Relaxed surfaces of Ca3SnO7Hf (Pmc21)

Miller indices refer to the conventional cell with roughly a = 19.7 Å, b = 5.6 Å, c = 5.7 Å. A slab's termination, or an adsorbate's site, needn't be the most stable one. Unless it was free, the lattice is the bulk crystal's, which may come from another functional.

A (100) slab (12 Ca, 4 Hf, 28 O and 4 Sn atoms), relaxed in r2SCAN with the first 20 atoms held:
48
Lattice="5.5834 0 0 0 5.7394 0 0 0 32.7932" pbc="T T F"
O 2.506 1.708 12.971
O 3.077 4.578 12.971
Sn 4.192 2.86 13.406
Sn 1.391 5.73 13.406
O 5.302 1.16 13.818
O 0.281 4.03 13.818
Ca 1.437 2.531 15.19
Ca 4.146 5.401 15.19
O 1.912 0.206 15.366
O 3.671 3.075 15.366
O 4.709 0.196 17.317
O 0.874 3.065 17.317
Ca 4.242 2.516 17.475
Ca 1.341 5.385 17.475
O 2.493 1.107 18.89
O 3.09 3.977 18.89
Hf 1.405 2.821 19.294
Hf 4.178 5.69 19.294
O 5.284 1.696 19.719
O 0.3 4.566 19.719
O 1.899 0.247 7.531
O 3.684 3.117 7.531
Ca 1.545 2.498 7.74
Ca 4.038 5.367 7.74
O 5.251 1.106 9.071
O 0.332 3.976 9.071
Sn 4.209 2.851 9.465
Sn 1.374 5.721 9.465
O 2.474 1.74 9.892
O 3.109 4.609 9.892
Ca 4.113 0.31 11.439
O 4.771 2.635 11.437
Ca 1.47 3.18 11.439
O 0.813 5.505 11.437
Ca 1.342 0.25 21.295
O 1.965 2.611 21.3
Ca 4.242 3.119 21.295
O 3.618 5.481 21.3
O 5.249 1.741 22.91
O 0.334 4.61 22.91
Hf 1.417 2.812 23.323
Hf 4.166 5.682 23.323
O 2.454 1.072 23.719
O 3.13 3.941 23.719
Ca 4.336 2.482 25.076
Ca 1.248 5.352 25.076
O 4.714 0.245 25.253
O 0.869 3.115 25.253

A (010) slab (24 Ca, 8 Hf, 56 O and 8 Sn atoms), relaxed in r2SCAN:
96
Lattice="5.7394 0 0 0 19.7237 0 0 0 25.6154" pbc="T T F"
O 4.672 1.72 7.731
O 3.706 7.899 7.742
O 3.706 11.824 7.742
O 4.672 18.003 7.731
O 0.292 9.862 7.933
O 3.05 3.962 8.277
Ca 2.572 9.862 8.331
O 3.05 15.762 8.277
Ca 5.443 3.766 8.38
Ca 5.443 15.958 8.38
Ca 0.099 0 8.557
Ca 2.554 6.12 8.615
Hf 5.431 8.007 8.614
Hf 5.431 11.717 8.614
Ca 2.554 13.604 8.615
Sn 2.998 2.009 8.736
O 0.188 6.03 8.732
O 0.188 13.693 8.732
Sn 2.998 17.715 8.736
O 2.456 0 8.936
O 1.146 2.381 9.642
O 1.146 17.343 9.642
O 1.627 8.223 9.781
O 1.627 11.501 9.781
O 4.645 8.293 10.396
O 4.645 11.431 10.396
O 3.962 2.255 10.506
O 3.962 17.469 10.506
O 3.145 5.909 10.809
O 3.145 13.815 10.809
O 5.545 0 10.873
Ca 5.461 6.116 11.251
Ca 5.461 13.608 11.251
Sn 0.047 1.985 11.406
Hf 2.812 7.857 11.403
Ca 0.318 9.862 11.381
Hf 2.812 11.867 11.403
Sn 0.047 17.739 11.406
Ca 3.218 0 11.508
Ca 2.585 3.826 11.473
Ca 2.585 15.898 11.473
O 0.235 3.978 11.855
O 0.235 15.746 11.855
O 2.646 9.862 12
O 1.773 1.568 12.477
O 1.175 7.386 12.548
O 1.175 12.337 12.548
O 1.773 18.155 12.477
O 4.643 1.568 13.138
O 4.045 7.386 13.067
O 4.045 12.337 13.067
O 4.643 18.155 13.138
O 5.516 9.862 13.615
O 3.104 3.978 13.76
O 3.104 15.746 13.76
Ca 0.349 0 14.108
Ca 5.455 3.826 14.142
Ca 5.455 15.898 14.142
Sn 2.917 1.985 14.209
Hf 5.682 7.857 14.213
Ca 3.188 9.862 14.234
Hf 5.682 11.867 14.213
Sn 2.917 17.739 14.209
Ca 2.591 6.116 14.365
Ca 2.591 13.608 14.365
O 2.676 0 14.743
O 0.275 5.909 14.807
O 0.275 13.815 14.807
O 1.092 2.255 15.109
O 1.092 17.469 15.109
O 1.775 8.293 15.22
O 1.775 11.431 15.22
O 4.497 8.223 15.834
O 4.497 11.501 15.834
O 4.016 2.381 15.974
O 4.016 17.343 15.974
O 5.326 0 16.679
Sn 0.128 2.009 16.879
O 3.058 6.03 16.883
O 3.058 13.693 16.883
Sn 0.128 17.715 16.879
Ca 5.424 6.12 17.001
Hf 2.561 8.007 17.002
Hf 2.561 11.717 17.002
Ca 5.424 13.604 17.001
Ca 2.968 0 17.058
Ca 2.574 3.766 17.236
Ca 2.574 15.958 17.236
O 0.18 3.962 17.338
Ca 5.442 9.862 17.284
O 0.18 15.762 17.338
O 3.162 9.862 17.683
O 1.803 1.72 17.884
O 0.836 7.899 17.873
O 0.836 11.824 17.873
O 1.803 18.003 17.884

A (110) slab (24 Ca, 8 Hf, 56 O and 8 Sn atoms), relaxed in r2SCAN:
96
Lattice="5.7394 0 0 0 20.4988 0 0 0 26.5193" pbc="T T F"
O 3.757 17.264 7.848
O 3.686 6.978 7.851
O 0.259 4.99 8.236
Ca 2.496 5.134 8.211
Ca 2.548 15.437 8.242
O 0.301 15.231 8.268
O 0.348 8.759 8.58
O 0.37 18.997 8.609
Hf 5.422 6.802 8.71
Sn 5.491 17.058 8.758
O 3.798 0.409 9
O 3.713 10.654 8.997
Ca 2.674 18.894 9.035
Ca 2.581 8.621 9.052
Hf 5.44 10.267 9.792
O 1.665 6.625 9.925
O 1.681 16.933 9.932
Sn 5.513 20.495 9.864
O 3.114 4.044 10.075
O 3.118 14.323 10.112
Ca 2.579 12.063 10.345
Ca 2.63 1.782 10.354
Ca 5.505 4.098 10.434
O 0.261 1.844 10.511
O 4.65 6.43 10.491
O 0.231 12.104 10.458
Ca 5.506 14.372 10.487
O 4.671 16.694 10.571
O 1.613 9.72 10.912
O 1.617 19.956 10.882
Hf 2.838 5.703 11.348
O 4.632 9.427 11.389
Sn 2.889 15.99 11.357
O 4.644 19.627 11.471
Ca 0.343 7.649 11.887
Ca 0.39 17.896 11.897
O 1.172 4.881 12.231
O 1.211 15.143 12.233
O 3.183 1.327 12.512
O 2.666 7.457 12.504
O 3.191 11.613 12.473
O 2.653 17.711 12.527
Hf 2.838 9.568 12.558
Sn 2.889 19.784 12.565
Ca 5.543 0.988 12.836
O 4.041 4.738 12.765
Ca 5.534 11.284 12.79
O 4.076 15.01 12.759
Ca 2.664 3.131 13.73
Ca 2.673 13.427 13.683
O 1.171 9.678 13.755
O 1.207 19.904 13.76
O 0.321 2.803 14.047
Hf 5.707 4.848 13.961
O 5.535 6.959 14.016
O 0.313 13.088 14.008
Sn 0.019 15.13 13.954
O 5.523 17.204 13.992
O 4.041 9.535 14.288
O 4.08 19.771 14.286
Ca 3.213 6.766 14.633
Ca 3.26 17.018 14.622
O 1.775 15.287 15.049
O 1.762 4.988 15.13
Hf 5.707 8.713 15.171
Sn 0.019 18.924 15.162
O 4.483 4.695 15.607
O 4.487 14.959 15.637
O 1.802 18.22 15.949
Ca 2.636 0.044 16.033
O 1.781 7.986 16.028
O 3.13 12.571 16.008
O 3.1 2.311 16.061
Ca 2.635 10.318 16.085
Ca 5.449 2.352 16.175
Ca 5.499 12.633 16.166
O 0.249 0.092 16.407
O 0.245 10.372 16.444
O 4.535 7.791 16.594
O 4.551 17.981 16.587
Hf 2.57 4.148 16.728
Sn 2.643 14.42 16.655
O 0.843 3.762 17.522
Ca 5.451 5.795 17.467
O 0.928 14.007 17.519
Ca 5.543 16.021 17.484
Hf 2.553 7.613 17.809
Sn 2.621 17.857 17.761
O 3.217 5.656 17.94
O 3.239 15.918 17.91
Ca 5.365 9.282 18.308
O 3.129 9.426 18.283
Ca 5.418 19.477 18.278
O 3.171 19.684 18.251
O 0.817 7.437 18.669
O 0.888 17.651 18.671

A (001) slab (24 Ca, 8 Hf, 56 O and 8 Sn atoms), relaxed in r2SCAN with the first 40 atoms held:
96
Lattice="5.5834 0 0 0 19.7237 0 0 0 25.9625" pbc="T T F"
Ca 1.437 3.752 11.215
Ca 4.242 6.036 11.199
Ca 4.242 13.687 11.199
Ca 1.437 15.972 11.215
O 4.773 0 11.322
O 1.97 9.862 11.294
Sn 4.192 1.968 11.544
Hf 1.405 7.856 11.504
Hf 1.405 11.868 11.504
Sn 4.192 17.756 11.544
O 0.874 5.879 11.749
O 0.874 13.845 11.749
O 3.671 3.928 11.759
Ca 4.247 9.862 11.801
O 3.671 15.796 11.759
Ca 1.472 0 11.858
O 0.281 2.38 12.713
O 3.09 7.452 12.66
O 3.09 12.272 12.66
O 0.281 17.344 12.713
O 0.3 8.281 13.249
O 0.3 11.443 13.249
O 3.077 1.532 13.261
O 3.077 18.191 13.261
Ca 4.146 3.752 14.084
Ca 1.341 6.036 14.069
Ca 1.341 13.687 14.069
Ca 4.146 15.972 14.084
O 0.81 0 14.192
O 3.614 9.862 14.164
Sn 1.391 1.968 14.413
Hf 4.178 7.856 14.374
Hf 4.178 11.868 14.374
Sn 1.391 17.756 14.413
O 1.912 3.928 14.628
O 4.709 5.879 14.618
O 4.709 13.845 14.618
O 1.912 15.796 14.628
Ca 4.112 0 14.728
Ca 1.337 9.862 14.671
O 3.117 1.75 7.673
O 0.368 8.073 7.688
O 0.368 11.651 7.688
O 3.117 17.974 7.673
O 3.574 9.862 8.292
O 0.729 0 8.387
Ca 1.199 6.116 8.438
Ca 1.199 13.607 8.438
Ca 3.983 3.689 8.466
Ca 3.983 16.034 8.466
Sn 1.468 1.873 8.727
O 4.492 5.895 8.745
Hf 4.29 7.975 8.685
Hf 4.29 11.749 8.685
O 4.492 13.829 8.745
Sn 1.468 17.85 8.727
Ca 4.098 0 8.842
O 1.695 3.938 8.781
Ca 1.392 9.862 8.777
O 1.695 15.785 8.781
O 5.292 2.335 9.74
O 2.443 7.5 9.714
O 2.443 12.224 9.714
O 5.292 17.389 9.74
O 5.212 8.26 10.395
O 5.212 11.464 10.395
O 2.467 1.575 10.457
O 2.467 18.149 10.457
O 5.216 2.25 15.384
O 2.4 7.571 15.385
O 2.4 12.153 15.385
O 5.216 17.473 15.384
O 2.498 1.547 16.139
O 5.245 8.261 16.077
O 5.245 11.462 16.077
O 2.498 18.177 16.139
Ca 1.469 3.759 17.114
Ca 4.309 6.044 17.087
Ca 4.309 13.68 17.087
Ca 1.469 15.965 17.114
O 4.477 0 17.164
Sn 4.301 2.045 17.177
Hf 1.552 7.782 17.157
O 1.623 9.862 17.166
Hf 1.552 11.942 17.157
Sn 4.301 17.679 17.177
O 3.682 3.9 17.386
O 0.908 5.926 17.398
Ca 4.05 9.862 17.448
O 0.908 13.798 17.398
O 3.682 15.824 17.386
Ca 1.238 0 17.56
O 3.246 7.775 18.101
O 3.246 11.949 18.101
O 0.403 2.066 18.189
O 0.403 17.658 18.189
